Relaxed crystal structures

SnGeSe2 (Pm), relaxed in r2SCAN+rVV10:
{"group": "Pm", "cell": {"a": 4.279, "b": 4.055, "c": 5.912, "beta": 92.41}, "sites": [["Sn", "1a", 0, 0, 0], ["Ge", "1b", 0.4612, 0.5, 0.5238], ["Se", "1a", 0.0613, 0, 0.4912], ["Se", "1b", 0.5271, 0.5, 0.9627]]}

SnSiTe2 (Pm), relaxed in r2SCAN+rVV10:
{"group": "Pm", "cell": {"a": 4.458, "b": 4.27, "c": 6.203, "beta": 92.37}, "sites": [["Sn", "1a", 0, 0, 0], ["Si", "1b", 0.4557, 0.5, 0.5219], ["Te", "1a", 0.0511, 0, 0.4879], ["Te", "1b", 0.5216, 0.5, 0.9597]]}

PbGeSe2 (Pm), relaxed in r2SCAN+rVV10:
{"group": "Pm", "cell": {"a": 4.361, "b": 4.104, "c": 6.033, "beta": 89.12}, "sites": [["Pb", "1a", 0, 0, 0], ["Ge", "1b", 0.4776, 0.5, 0.5154], ["Se", "1a", 0.0937, 0, 0.4929], ["Se", "1b", 0.5106, 0.5, 0.9381]]}

PbGeTe2 (Pm), relaxed in r2SCAN+rVV10:
{"group": "Pm", "cell": {"a": 4.588, "b": 4.367, "c": 6.392, "beta": 92.26}, "sites": [["Pb", "1a", 0, 0, 0], ["Ge", "1b", 0.4503, 0.5, 0.5222], ["Te", "1a", 0.0496, 0, 0.4876], ["Te", "1b", 0.513, 0.5, 0.9577]]}

PbSiTe2 (Pm), relaxed in r2SCAN+rVV10:
{"group": "Pm", "cell": {"a": 4.59, "b": 4.306, "c": 6.384, "beta": 91.85}, "sites": [["Pb", "1a", 0, 0, 0], ["Si", "1b", 0.4566, 0.5, 0.5177], ["Te", "1a", 0.07, 0, 0.4864], ["Te", "1b", 0.5125, 0.5, 0.9388]]}
